Relaxed structures from a DFT study of TiCl4 adsorbed on GaN(0001), with H on three in four of the top Ga atoms

They can include metastable forms and reference structures, such as a clean host or a free molecule. Learned potentials proposed many of the starting structures, and made any amorphous part.

A slab (Cl4Ga48H18N48Ti), relaxed in r2SCAN+rVV10 with the first 57 atoms held:
119
Lattice="11.0056 0 0 -5.5028 9.5311 0 0 0 32" pbc="T T F"
H 1.828 0.011 5
H -0.904 1.589 5
H 1.828 3.166 5
H 7.331 3.188 5
H 4.598 4.766 5
H 7.331 6.343 5
H 1.828 6.365 5
H -0.904 7.943 5
H 1.828 9.52 5
N 7.339 0.003 6.02
N 4.586 1.589 5.953
N 10.085 1.589 6.02
N 1.836 3.18 6.02
N 7.339 3.174 6.02
N -0.917 4.766 5.953
N 4.582 4.766 6.02
N -3.667 6.357 6.02
N 1.836 6.351 6.02
N -0.921 7.943 6.02
N 4.586 7.943 5.953
N -3.667 9.528 6.02
Ga 3.708 0.068 6.603
Ga 0.917 1.589 6.64
Ga 6.341 1.589 6.603
Ga 3.708 3.109 6.603
Ga -1.795 3.245 6.603
Ga 0.839 4.766 6.603
Ga 6.42 4.766 6.64
Ga -1.795 6.286 6.603
Ga 3.708 6.422 6.603
Ga 0.917 7.943 6.64
Ga 6.341 7.943 6.603
Ga 3.708 9.463 6.603
N 3.668 0 8.559
N 9.171 0 8.559
N 0.917 1.589 8.559
N 6.42 1.589 8.559
N -1.834 3.177 8.559
N 3.668 3.177 8.559
N 0.917 4.766 8.559
N 6.42 4.766 8.559
N -1.834 6.354 8.559
N 3.668 6.354 8.559
N -4.586 7.943 8.559
N 0.917 7.943 8.559
Ga 1.834 0 9.197
Ga 7.337 0 9.197
Ga -0.917 1.589 9.197
Ga 4.586 1.589 9.197
Ga 1.834 3.177 9.197
Ga 7.337 3.177 9.197
Ga -0.917 4.766 9.197
Ga 4.586 4.766 9.197
Ga -3.668 6.354 9.197
Ga 1.834 6.354 9.197
Ga -0.917 7.943 9.197
Ga 4.586 7.943 9.197
N 1.829 0.01 11.134
N 7.335 0.009 11.131
N -0.91 1.599 11.137
N 4.581 1.594 11.146
N 1.833 3.173 11.145
N 7.342 3.19 11.134
N -0.916 4.763 11.14
N 4.593 4.755 11.143
N 1.831 6.341 11.138
N 7.34 6.344 11.136
N -0.927 7.939 11.133
N 4.587 7.941 11.17
Ga 0.911 7.941 11.729
Ga 3.656 0.002 11.771
Ga 9.168 0.035 11.757
Ga 0.916 1.594 11.833
Ga 6.424 1.615 11.767
Ga -1.834 3.184 11.823
Ga 3.658 3.182 11.813
Ga 0.902 4.744 11.808
Ga 6.425 4.764 11.832
Ga -1.837 6.336 11.805
Ga 3.665 6.321 11.758
Ga -4.545 7.94 11.772
N 9.157 0.017 13.739
N 6.429 1.603 13.711
N -1.829 3.179 13.74
N 6.422 4.769 13.748
N -1.839 6.353 13.739
N -4.565 7.945 13.73
N 0.916 7.942 13.656
N -1.852 9.528 13.72
N 0.914 1.593 13.75
N 3.674 3.176 13.766
N 0.919 4.76 13.755
N 3.66 6.333 13.754
Ga 4.597 7.946 14.013
Ga 4.594 1.576 14.24
Ga 1.805 6.359 14.25
Ga 7.311 0.005 14.286
Ga -0.926 7.938 14.286
Ga 1.814 0.024 14.49
Ga -0.902 1.629 14.497
Ga 1.83 3.165 14.504
Ga 7.362 3.199 14.483
Ga 4.624 4.739 14.509
Ga -0.93 4.758 14.492
Ga 7.34 6.337 14.494
H -0.68 8.062 15.889
H 1.628 9.449 15.889
H 10.049 1.525 16.042
H 7.324 3.126 16.03
H -0.92 4.798 16.041
H -3.671 6.402 16.042
H -3.655 9.486 16.036
H 1.855 3.189 16.054
H 4.559 4.795 16.056
Cl 4.789 1.211 16.645
Cl 1.71 6.77 16.615
Ti 0.467 8.764 17.23
Cl 7.491 0.102 18.53
Cl -1.001 7.837 18.544

A slab (Cl4Ga48H18N48Ti), relaxed in r2SCAN+rVV10 with the first 57 atoms held:
119
Lattice="11.0056 0 0 -5.5028 9.5311 0 0 0 32" pbc="T T F"
H 1.828 0.011 5
H -0.904 1.589 5
H 1.828 3.166 5
H 7.331 3.188 5
H 4.598 4.766 5
H 7.331 6.343 5
H 1.828 6.365 5
H -0.904 7.943 5
H 1.828 9.52 5
N 7.339 0.003 6.02
N 4.586 1.589 5.953
N 10.085 1.589 6.02
N 1.836 3.18 6.02
N 7.339 3.174 6.02
N -0.917 4.766 5.953
N 4.582 4.766 6.02
N -3.667 6.357 6.02
N 1.836 6.351 6.02
N -0.921 7.943 6.02
N 4.586 7.943 5.953
N -3.667 9.528 6.02
Ga 3.708 0.068 6.603
Ga 0.917 1.589 6.64
Ga 6.341 1.589 6.603
Ga 3.708 3.109 6.603
Ga -1.795 3.245 6.603
Ga 0.839 4.766 6.603
Ga 6.42 4.766 6.64
Ga -1.795 6.286 6.603
Ga 3.708 6.422 6.603
Ga 0.917 7.943 6.64
Ga 6.341 7.943 6.603
Ga 3.708 9.463 6.603
N 3.668 0 8.559
N 9.171 0 8.559
N 0.917 1.589 8.559
N 6.42 1.589 8.559
N -1.834 3.177 8.559
N 3.668 3.177 8.559
N 0.917 4.766 8.559
N 6.42 4.766 8.559
N -1.834 6.354 8.559
N 3.668 6.354 8.559
N -4.586 7.943 8.559
N 0.917 7.943 8.559
Ga 1.834 0 9.197
Ga 7.337 0 9.197
Ga -0.917 1.589 9.197
Ga 4.586 1.589 9.197
Ga 1.834 3.177 9.197
Ga 7.337 3.177 9.197
Ga -0.917 4.766 9.197
Ga 4.586 4.766 9.197
Ga -3.668 6.354 9.197
Ga 1.834 6.354 9.197
Ga -0.917 7.943 9.197
Ga 4.586 7.943 9.197
N 1.829 0.004 11.139
N 7.347 0.002 11.129
N -0.911 1.583 11.137
N 1.826 3.172 11.139
N 7.338 3.188 11.131
N 4.593 4.767 11.134
N 7.323 6.355 11.131
N -0.915 7.939 11.138
N 4.588 7.948 11.135
N 4.581 1.587 11.169
N -0.92 4.76 11.152
N 1.84 6.355 11.151
Ga 0.912 1.583 11.831
Ga 6.453 1.595 11.763
Ga 3.652 3.208 11.775
Ga 9.164 3.151 11.789
Ga 0.92 4.754 11.769
Ga 6.422 4.769 11.823
Ga -1.861 6.355 11.76
Ga 3.7 6.362 11.787
Ga 6.413 7.947 11.814
Ga 0.924 7.962 11.766
Ga -1.858 9.507 11.772
Ga 3.679 9.53 11.82
N 9.165 0.006 13.738
N 0.922 1.587 13.747
N 6.442 1.598 13.715
N 3.651 3.19 13.736
N 9.157 3.16 13.734
N 6.416 4.772 13.737
N 3.693 6.349 13.733
N -1.861 6.357 13.704
N -4.587 7.957 13.726
N 0.933 7.961 13.71
N 0.917 4.762 13.759
N -1.825 9.493 13.771
Ga 4.594 1.592 14.009
Ga -0.951 4.759 14.172
Ga 1.862 6.37 14.166
Ga -0.89 7.894 14.331
Ga 7.363 0.023 14.471
Ga 10.094 1.573 14.484
Ga 1.826 3.137 14.501
Ga 7.323 3.205 14.478
Ga 4.609 4.767 14.486
Ga 7.291 6.373 14.466
Ga 4.599 7.968 14.471
Ga -3.705 9.524 14.496
H -0.701 7.542 15.93
H 7.23 0.044 16.016
H -0.924 1.62 16.034
H 7.304 3.148 16.026
H 1.848 3.209 16.05
H 4.557 4.739 16.035
H -3.658 6.409 16.015
H 4.588 7.939 16.021
H -3.611 9.529 16.044
Cl -1.167 4.825 16.638
Cl 1.934 6.611 16.653
Ti -0.131 6.625 17.572
Cl -1.047 8.442 18.349
Cl 0.385 5.609 19.436

A slab (Cl4Ga48H18N48Ti), relaxed in r2SCAN+rVV10 with the first 57 atoms held:
119
Lattice="11.0056 0 0 -5.5028 9.5311 0 0 0 32" pbc="T T F"
H 1.828 0.011 5
H -0.904 1.589 5
H 1.828 3.166 5
H 7.331 3.188 5
H 4.598 4.766 5
H 7.331 6.343 5
H 1.828 6.365 5
H -0.904 7.943 5
H 1.828 9.52 5
N 7.339 0.003 6.02
N 4.586 1.589 5.953
N 10.085 1.589 6.02
N 1.836 3.18 6.02
N 7.339 3.174 6.02
N -0.917 4.766 5.953
N 4.582 4.766 6.02
N -3.667 6.357 6.02
N 1.836 6.351 6.02
N -0.921 7.943 6.02
N 4.586 7.943 5.953
N -3.667 9.528 6.02
Ga 3.708 0.068 6.603
Ga 0.917 1.589 6.64
Ga 6.341 1.589 6.603
Ga 3.708 3.109 6.603
Ga -1.795 3.245 6.603
Ga 0.839 4.766 6.603
Ga 6.42 4.766 6.64
Ga -1.795 6.286 6.603
Ga 3.708 6.422 6.603
Ga 0.917 7.943 6.64
Ga 6.341 7.943 6.603
Ga 3.708 9.463 6.603
N 3.668 0 8.559
N 9.171 0 8.559
N 0.917 1.589 8.559
N 6.42 1.589 8.559
N -1.834 3.177 8.559
N 3.668 3.177 8.559
N 0.917 4.766 8.559
N 6.42 4.766 8.559
N -1.834 6.354 8.559
N 3.668 6.354 8.559
N -4.586 7.943 8.559
N 0.917 7.943 8.559
Ga 1.834 0 9.197
Ga 7.337 0 9.197
Ga -0.917 1.589 9.197
Ga 4.586 1.589 9.197
Ga 1.834 3.177 9.197
Ga 7.337 3.177 9.197
Ga -0.917 4.766 9.197
Ga 4.586 4.766 9.197
Ga -3.668 6.354 9.197
Ga 1.834 6.354 9.197
Ga -0.917 7.943 9.197
Ga 4.586 7.943 9.197
N 1.838 0.002 11.149
N 7.326 0.003 11.141
N -0.915 1.589 11.147
N 4.588 1.588 11.143
N 1.837 3.168 11.132
N 7.327 3.172 11.14
N 4.594 4.769 11.123
N 7.338 6.343 11.133
N 1.831 6.364 11.125
N -0.912 7.944 11.136
N -0.917 4.764 11.161
N 4.583 7.947 11.155
Ga 9.147 0.012 11.775
Ga 0.922 1.595 11.799
Ga 6.414 1.588 11.827
Ga 3.677 3.188 11.785
Ga 9.147 3.166 11.771
Ga 0.95 4.768 11.764
Ga 6.416 4.759 11.819
Ga 3.656 6.332 11.768
Ga -1.842 6.376 11.783
Ga -4.57 7.927 11.76
Ga 0.916 7.944 11.823
Ga -1.817 9.53 11.793
N 3.683 3.219 13.697
N 0.959 4.774 13.707
N 6.423 4.759 13.726
N 3.653 6.348 13.707
N -1.837 6.358 13.741
N 0.915 7.944 13.733
N 6.432 7.909 13.728
N -1.825 9.521 13.745
N 9.148 0.011 13.751
N 0.91 1.573 13.755
N 6.406 1.588 13.771
N 9.157 3.164 13.752
Ga -0.885 4.762 14.058
Ga 4.575 7.931 14.094
Ga 4.555 1.626 14.332
Ga 10.084 1.587 14.341
Ga -3.656 9.504 14.28
Ga 1.884 3.21 14.502
Ga 7.293 3.188 14.508
Ga 4.603 4.778 14.464
Ga 7.338 6.296 14.492
Ga 1.829 6.381 14.472
Ga -0.888 7.934 14.499
Ga 1.784 9.519 14.506
H 0.683 3.453 16.001
H 4.573 4.89 16.008
H 1.866 6.33 16.021
H 7.34 6.32 16.036
H -0.902 7.899 16.043
H 7.348 3.208 16.051
H 1.841 9.502 16.052
H 4.305 7.408 16.247
H 4.581 8.112 16.32
Cl 10.088 1.533 16.632
Cl 4.164 1.806 16.572
Cl -3.793 9.288 16.578
Ti 1.562 2.216 16.822
Cl 1.904 3.53 18.539

A slab (Ga48H18N48), relaxed in r2SCAN+rVV10 with the first 57 atoms held:
114
Lattice="11.0056 0 0 -5.5028 9.5311 0 0 0 28" pbc="T T F"
H 1.828 0.011 5
H -0.904 1.589 5
H 1.828 3.166 5
H 7.331 3.188 5
H 4.598 4.766 5
H 7.331 6.343 5
H 1.828 6.365 5
H -0.904 7.943 5
H 1.828 9.52 5
N 7.339 0.003 6.02
N 4.586 1.589 5.953
N 10.085 1.589 6.02
N 1.836 3.18 6.02
N 7.339 3.174 6.02
N -0.917 4.766 5.953
N 4.582 4.766 6.02
N -3.667 6.357 6.02
N 1.836 6.351 6.02
N -0.921 7.943 6.02
N 4.586 7.943 5.953
N -3.667 9.528 6.02
Ga 3.708 0.068 6.603
Ga 0.917 1.589 6.64
Ga 6.341 1.589 6.603
Ga 3.708 3.109 6.603
Ga -1.795 3.245 6.603
Ga 0.839 4.766 6.603
Ga 6.42 4.766 6.64
Ga -1.795 6.286 6.603
Ga 3.708 6.422 6.603
Ga 0.917 7.943 6.64
Ga 6.341 7.943 6.603
Ga 3.708 9.463 6.603
N 3.668 0 8.559
N 9.171 0 8.559
N 0.917 1.589 8.559
N 6.42 1.589 8.559
N -1.834 3.177 8.559
N 3.668 3.177 8.559
N 0.917 4.766 8.559
N 6.42 4.766 8.559
N -1.834 6.354 8.559
N 3.668 6.354 8.559
N -4.586 7.943 8.559
N 0.917 7.943 8.559
Ga 1.834 0 9.197
Ga 7.337 0 9.197
Ga -0.917 1.589 9.197
Ga 4.586 1.589 9.197
Ga 1.834 3.177 9.197
Ga 7.337 3.177 9.197
Ga -0.917 4.766 9.197
Ga 4.586 4.766 9.197
Ga -3.668 6.354 9.197
Ga 1.834 6.354 9.197
Ga -0.917 7.943 9.197
Ga 4.586 7.943 9.197
N 1.827 0.009 11.132
N 7.345 -0.001 11.132
N -0.915 1.589 11.137
N 1.827 3.168 11.132
N 7.345 3.178 11.133
N -0.92 4.757 11.134
N 4.588 4.766 11.132
N -0.915 7.943 11.132
N 4.583 7.951 11.134
N 4.587 1.589 11.164
N 1.832 6.356 11.162
N 7.336 6.353 11.162
Ga 9.177 0.01 11.826
Ga 0.906 1.589 11.831
Ga 6.456 1.588 11.777
Ga -1.828 3.168 11.826
Ga 3.647 3.2 11.776
Ga 0.899 4.735 11.778
Ga 6.412 4.735 11.783
Ga -1.804 6.346 11.777
Ga 3.699 6.362 11.777
Ga -4.604 7.974 11.778
Ga 0.909 7.973 11.783
Ga -1.856 9.509 11.777
N 0.92 1.589 13.743
N 6.449 1.589 13.734
N -1.835 3.179 13.739
N 3.663 3.197 13.733
N 0.904 4.741 13.735
N 6.407 4.752 13.738
N 3.688 6.35 13.733
N -1.815 6.359 13.734
N -4.6 7.968 13.735
N 0.904 7.958 13.738
N -1.841 9.512 13.733
N 3.668 9.53 13.739
Ga 4.595 1.589 14.011
Ga 1.83 6.346 14.015
Ga -3.672 6.363 14.015
Ga 1.821 0.027 14.494
Ga 7.369 -0.001 14.494
Ga -0.917 1.589 14.486
Ga 1.823 3.15 14.494
Ga 7.368 3.179 14.494
Ga -0.934 4.74 14.492
Ga 4.585 4.766 14.497
Ga -0.918 7.944 14.498
Ga 4.569 7.968 14.491
H 10.086 1.587 16.034
H 1.878 3.204 16.039
H 7.296 3.196 16.039
H -0.911 4.813 16.037
H 4.582 4.765 16.044
H -0.919 7.944 16.044
H 4.588 7.896 16.037
H -3.629 9.501 16.039
H 1.794 9.514 16.04
